Relaxed structures from a DFT study of the reaction N2H4 → NHNH2* + H* (dissociative adsorption) on bare Ir(111)

They can include metastable forms and reference structures, such as a clean host or a free molecule. Learned potentials proposed many of the starting structures, and made any amorphous part.

A slab (H4Ir64N2), relaxed in r2SCAN+rVV10 with the first 32 atoms held:
70
Lattice="10.8437 0 0 -5.4218 9.3909 0 0 0 22.5" pbc="T T F"
Ir 0 1.565 6
Ir 2.711 1.565 6
Ir 5.422 1.565 6
Ir 8.133 1.565 6
Ir -1.355 3.913 6
Ir 1.355 3.913 6
Ir 4.066 3.913 6
Ir 6.777 3.913 6
Ir -2.711 6.261 6
Ir 0 6.261 6
Ir 2.711 6.261 6
Ir 5.422 6.261 6
Ir -4.066 8.608 6
Ir -1.355 8.608 6
Ir 1.355 8.608 6
Ir 4.066 8.608 6
Ir 1.355 0.783 8.213
Ir 4.066 0.783 8.213
Ir 6.777 0.783 8.213
Ir 9.488 0.783 8.213
Ir 0 3.13 8.213
Ir 2.711 3.13 8.213
Ir 5.422 3.13 8.213
Ir 8.133 3.13 8.213
Ir -1.356 5.478 8.213
Ir 1.355 5.478 8.213
Ir 4.066 5.478 8.213
Ir 6.777 5.478 8.213
Ir -2.711 7.826 8.213
Ir 0 7.826 8.213
Ir 2.711 7.826 8.213
Ir 5.422 7.826 8.213
Ir -0.002 0.003 10.388
Ir 2.707 0.002 10.39
Ir 5.419 0.002 10.392
Ir 8.13 0.001 10.392
Ir 6.774 2.349 10.392
Ir -1.353 2.352 10.392
Ir 1.353 2.357 10.414
Ir 4.059 2.352 10.392
Ir -2.713 4.698 10.388
Ir 0.005 4.692 10.414
Ir 2.698 4.69 10.414
Ir 5.418 4.698 10.389
Ir -4.069 7.046 10.393
Ir -1.358 7.043 10.389
Ir 1.353 7.039 10.393
Ir 4.064 7.043 10.389
Ir -0.013 1.55 12.568
Ir 2.725 1.55 12.568
Ir 5.424 1.563 12.57
Ir 8.132 1.565 12.569
Ir -1.376 3.909 12.566
Ir 4.086 3.908 12.565
Ir 6.778 3.914 12.568
Ir -2.712 6.261 12.569
Ir -0.007 6.279 12.568
Ir 2.718 6.28 12.565
Ir 5.423 6.261 12.569
Ir -4.066 8.607 12.569
Ir -1.356 8.607 12.568
Ir 1.355 8.61 12.57
Ir 4.069 8.609 12.568
Ir 1.357 3.913 12.662
N 1.308 3.887 14.79
H 1.34 2.911 15.078
H 0.396 4.242 15.072
H 3.196 4.242 15.248
H 2.259 5.556 15.25
N 2.292 4.588 15.576

A slab (H4Ir64N2), relaxed in r2SCAN+rVV10 with the first 32 atoms held:
70
Lattice="10.8437 0 0 -5.4218 9.3909 0 0 0 22.5" pbc="T T F"
Ir 0 1.565 6
Ir 2.711 1.565 6
Ir 5.422 1.565 6
Ir 8.133 1.565 6
Ir -1.355 3.913 6
Ir 1.355 3.913 6
Ir 4.066 3.913 6
Ir 6.777 3.913 6
Ir -2.711 6.261 6
Ir 0 6.261 6
Ir 2.711 6.261 6
Ir 5.422 6.261 6
Ir -4.066 8.608 6
Ir -1.355 8.608 6
Ir 1.355 8.608 6
Ir 4.066 8.608 6
Ir 1.355 0.783 8.213
Ir 4.066 0.783 8.213
Ir 6.777 0.783 8.213
Ir 9.488 0.783 8.213
Ir 0 3.13 8.213
Ir 2.711 3.13 8.213
Ir 5.422 3.13 8.213
Ir 8.133 3.13 8.213
Ir -1.356 5.478 8.213
Ir 1.355 5.478 8.213
Ir 4.066 5.478 8.213
Ir 6.777 5.478 8.213
Ir -2.711 7.826 8.213
Ir 0 7.826 8.213
Ir 2.711 7.826 8.213
Ir 5.422 7.826 8.213
Ir -0.001 0.003 10.389
Ir 2.707 0.003 10.389
Ir 5.419 0.002 10.392
Ir 8.131 0.001 10.392
Ir 6.775 2.349 10.391
Ir -1.354 2.352 10.392
Ir 1.352 2.361 10.415
Ir 4.06 2.352 10.393
Ir -2.712 4.698 10.389
Ir 0.005 4.692 10.413
Ir 2.701 4.692 10.415
Ir 5.418 4.697 10.388
Ir -1.357 7.043 10.389
Ir 1.353 7.039 10.393
Ir 4.064 7.044 10.388
Ir 6.774 7.044 10.392
Ir -0.017 1.549 12.568
Ir 2.723 1.55 12.565
Ir 5.424 1.564 12.569
Ir 8.131 1.564 12.569
Ir -1.375 3.909 12.567
Ir 4.086 3.911 12.568
Ir 6.777 3.914 12.568
Ir -2.712 6.261 12.569
Ir -0.006 6.276 12.567
Ir 2.719 6.28 12.566
Ir 5.423 6.261 12.568
Ir -4.066 8.607 12.569
Ir -1.356 8.605 12.567
Ir 1.356 8.609 12.57
Ir 4.068 8.607 12.568
Ir 1.358 3.911 12.663
N 1.363 3.947 14.792
H 0.407 4.12 15.096
H 1.908 4.76 15.074
H 1.311 2.022 15.236
H 2.797 2.654 15.22
N 1.849 2.828 15.56

A slab (H4Ir64N2), relaxed in r2SCAN+rVV10 with the first 32 atoms held:
70
Lattice="10.8437 0 0 -5.4218 9.3909 0 0 0 22.5" pbc="T T F"
Ir 0 1.565 6
Ir 2.711 1.565 6
Ir 5.422 1.565 6
Ir 8.133 1.565 6
Ir -1.356 3.913 6
Ir 1.356 3.913 6
Ir 4.066 3.913 6
Ir 6.777 3.913 6
Ir -2.711 6.261 6
Ir 0 6.261 6
Ir 2.711 6.261 6
Ir 5.422 6.261 6
Ir -4.066 8.608 6
Ir -1.356 8.608 6
Ir 1.356 8.608 6
Ir 4.066 8.608 6
Ir 1.356 0.783 8.214
Ir 4.066 0.783 8.214
Ir 6.777 0.783 8.214
Ir 9.488 0.783 8.214
Ir 0 3.13 8.214
Ir 2.711 3.13 8.214
Ir 5.422 3.13 8.214
Ir 8.133 3.13 8.214
Ir -1.356 5.478 8.214
Ir 1.356 5.478 8.214
Ir 4.066 5.478 8.214
Ir 6.777 5.478 8.214
Ir -2.711 7.826 8.214
Ir 0 7.826 8.214
Ir 2.711 7.826 8.214
Ir 5.422 7.826 8.214
Ir 2.703 0.004 10.389
Ir 5.419 0.001 10.389
Ir 10.836 0.005 10.395
Ir 4.061 2.346 10.385
Ir 6.776 2.348 10.391
Ir -1.356 2.352 10.396
Ir 1.352 2.37 10.426
Ir -2.713 4.697 10.389
Ir 0.007 4.696 10.409
Ir 2.719 4.691 10.391
Ir 5.422 4.701 10.385
Ir -1.362 7.047 10.376
Ir 1.359 7.037 10.41
Ir 4.046 7.036 10.425
Ir 6.769 7.049 10.389
Ir 2.707 9.389 10.396
Ir -0.009 1.556 12.576
Ir 2.718 1.556 12.571
Ir 5.423 1.558 12.568
Ir 8.131 1.566 12.574
Ir -1.373 3.913 12.573
Ir 1.357 3.916 12.632
Ir 4.114 3.886 12.554
Ir 6.784 3.915 12.568
Ir -2.719 6.265 12.568
Ir -0.048 6.289 12.553
Ir 2.708 6.258 12.632
Ir 5.433 6.259 12.571
Ir -4.067 8.609 12.571
Ir -1.363 8.613 12.568
Ir 1.347 8.623 12.573
Ir 4.069 8.621 12.575
N 1.64 4.46 14.682
N 2.396 5.731 14.682
H 0.74 4.611 15.135
H 3.292 5.583 15.145
H 2.177 3.75 15.179
H 1.854 6.443 15.169

A slab (H4Ir64N2), relaxed in r2SCAN+rVV10 with the first 32 atoms held:
70
Lattice="10.8437 0 0 -5.4218 9.3909 0 0 0 22.5" pbc="T T F"
Ir 0 1.565 6
Ir 2.711 1.565 6
Ir 5.422 1.565 6
Ir 8.133 1.565 6
Ir -1.355 3.913 6
Ir 1.355 3.913 6
Ir 4.066 3.913 6
Ir 6.777 3.913 6
Ir -2.711 6.261 6
Ir 0 6.261 6
Ir 2.711 6.261 6
Ir 5.422 6.261 6
Ir -4.066 8.608 6
Ir -1.355 8.608 6
Ir 1.355 8.608 6
Ir 4.066 8.608 6
Ir 1.355 0.783 8.213
Ir 4.066 0.783 8.213
Ir 6.777 0.783 8.213
Ir 9.488 0.783 8.213
Ir 0 3.13 8.213
Ir 2.711 3.13 8.213
Ir 5.422 3.13 8.213
Ir 8.133 3.13 8.213
Ir -1.356 5.478 8.213
Ir 1.355 5.478 8.213
Ir 4.066 5.478 8.213
Ir 6.777 5.478 8.213
Ir -2.711 7.826 8.213
Ir 0 7.826 8.213
Ir 2.711 7.826 8.213
Ir 5.422 7.826 8.213
Ir -0.005 0.028 10.424
Ir 5.42 0.001 10.384
Ir 8.133 0 10.388
Ir 1.353 2.35 10.385
Ir -1.357 2.35 10.394
Ir 4.065 2.356 10.385
Ir 6.777 2.351 10.389
Ir -2.7 4.688 10.417
Ir -0.002 4.695 10.396
Ir 2.687 4.687 10.432
Ir 5.413 4.701 10.388
Ir -1.357 7.042 10.388
Ir 1.359 7.04 10.387
Ir 4.062 7.044 10.399
Ir 6.766 7.045 10.385
Ir -2.712 9.39 10.385
Ir 2.766 1.531 12.556
Ir 8.104 1.545 12.563
Ir 5.433 1.562 12.566
Ir -1.407 3.945 12.605
Ir 1.369 3.879 12.642
Ir 4.078 3.876 12.591
Ir 6.775 3.906 12.566
Ir -2.719 6.274 12.565
Ir 0.001 6.295 12.564
Ir 2.677 6.277 12.596
Ir 5.452 6.278 12.594
Ir -4.06 8.599 12.565
Ir -1.349 8.6 12.565
Ir 1.359 8.608 12.568
Ir 4.066 8.631 12.571
Ir 0.035 1.547 12.65
H 4.07 5.485 13.594
N 0.453 2.861 14.227
N -0.756 3.561 14.598
H 0.992 2.554 15.035
H -1.389 2.95 15.115
H -0.541 4.411 15.119

A slab (H4Ir64N2), relaxed in r2SCAN+rVV10 with the first 32 atoms held:
70
Lattice="10.8437 0 0 -5.4218 9.3909 0 0 0 22.5" pbc="T T F"
Ir 0 1.565 6
Ir 2.711 1.565 6
Ir 5.422 1.565 6
Ir 8.133 1.565 6
Ir -1.355 3.913 6
Ir 1.355 3.913 6
Ir 4.066 3.913 6
Ir 6.777 3.913 6
Ir -2.711 6.261 6
Ir 0 6.261 6
Ir 2.711 6.261 6
Ir 5.422 6.261 6
Ir -4.066 8.608 6
Ir -1.355 8.608 6
Ir 1.355 8.608 6
Ir 4.066 8.608 6
Ir 1.355 0.783 8.213
Ir 4.066 0.783 8.213
Ir 6.777 0.783 8.213
Ir 9.488 0.783 8.213
Ir 0 3.13 8.213
Ir 2.711 3.13 8.213
Ir 5.422 3.13 8.213
Ir 8.133 3.13 8.213
Ir -1.356 5.478 8.213
Ir 1.355 5.478 8.213
Ir 4.066 5.478 8.213
Ir 6.777 5.478 8.213
Ir -2.711 7.826 8.213
Ir 0 7.826 8.213
Ir 2.711 7.826 8.213
Ir 5.422 7.826 8.213
Ir 2.711 0.004 10.387
Ir 5.418 0.003 10.39
Ir 8.128 0 10.387
Ir 10.84 0.004 10.377
Ir 6.774 2.349 10.392
Ir -1.356 2.353 10.395
Ir 1.355 2.352 10.4
Ir 4.059 2.351 10.396
Ir -2.692 4.685 10.419
Ir 0.002 4.689 10.376
Ir 2.687 4.681 10.431
Ir 5.417 4.688 10.393
Ir -1.349 7.039 10.407
Ir 1.343 7.037 10.411
Ir 4.058 7.035 10.38
Ir 6.778 7.037 10.378
Ir -0.014 1.503 12.551
Ir 2.718 1.525 12.594
Ir 5.437 1.56 12.575
Ir 8.126 1.557 12.568
Ir -1.358 3.917 12.643
Ir 4.1 3.927 12.596
Ir 6.78 3.91 12.569
Ir -2.743 6.275 12.559
Ir -0.004 6.318 12.603
Ir 2.739 6.293 12.564
Ir 5.423 6.265 12.563
Ir -4.069 8.602 12.562
Ir -1.368 8.63 12.566
Ir 1.369 8.632 12.569
Ir 4.072 8.602 12.563
Ir 1.319 3.934 12.676
H 2.728 3.118 13.612
N -0.055 4.175 14.251
N -0.05 5.578 14.609
H -0.056 3.565 15.066
H -0.903 5.83 15.109
H 0.786 5.815 15.144

A slab (H4Ir64N2), relaxed in r2SCAN+rVV10 with the first 32 atoms held:
70
Lattice="10.8437 0 0 -5.4218 9.3909 0 0 0 22.5" pbc="T T F"
Ir 0 1.565 6
Ir 2.711 1.565 6
Ir 5.422 1.565 6
Ir 8.133 1.565 6
Ir -1.356 3.913 6
Ir 1.356 3.913 6
Ir 4.066 3.913 6
Ir 6.777 3.913 6
Ir -2.711 6.261 6
Ir 0 6.261 6
Ir 2.711 6.261 6
Ir 5.422 6.261 6
Ir -4.066 8.608 6
Ir -1.356 8.608 6
Ir 1.356 8.608 6
Ir 4.066 8.608 6
Ir 1.356 0.783 8.214
Ir 4.066 0.783 8.214
Ir 6.777 0.783 8.214
Ir 9.488 0.783 8.214
Ir 0 3.13 8.214
Ir 2.711 3.13 8.214
Ir 5.422 3.13 8.214
Ir 8.133 3.13 8.214
Ir -1.356 5.478 8.214
Ir 1.356 5.478 8.214
Ir 4.066 5.478 8.214
Ir 6.777 5.478 8.214
Ir -2.711 7.826 8.214
Ir 0 7.826 8.214
Ir 2.711 7.826 8.214
Ir 5.422 7.826 8.214
Ir 0.001 0.005 10.396
Ir 2.707 0.002 10.396
Ir 5.417 0.003 10.388
Ir 8.133 0.003 10.389
Ir -1.332 2.337 10.425
Ir 4.036 2.337 10.425
Ir 6.774 2.345 10.395
Ir 1.353 2.357 10.403
Ir -2.706 4.69 10.39
Ir 0.002 4.694 10.397
Ir 2.704 4.695 10.397
Ir 5.412 4.689 10.391
Ir -1.356 7.042 10.391
Ir 1.352 7.042 10.386
Ir 4.062 7.043 10.393
Ir -4.07 7.062 10.416
Ir 0.004 1.596 12.648
Ir 2.707 1.594 12.648
Ir 5.419 1.562 12.569
Ir 8.135 1.562 12.57
Ir -1.375 3.919 12.566
Ir 4.084 3.92 12.566
Ir 6.778 3.913 12.567
Ir 1.355 3.98 12.641
Ir -2.706 6.244 12.566
Ir 5.417 6.243 12.567
Ir -0.01 6.282 12.563
Ir 2.721 6.284 12.564
Ir -4.065 8.54 12.606
Ir -1.325 8.598 12.565
Ir 1.355 8.617 12.567
Ir 4.036 8.598 12.565
N 1.354 1.297 14.222
H 1.357 4.076 14.229
N -4.067 9.295 14.599
H 1.354 1.93 15.02
H -4.912 9.056 15.117
H -3.224 9.056 15.119
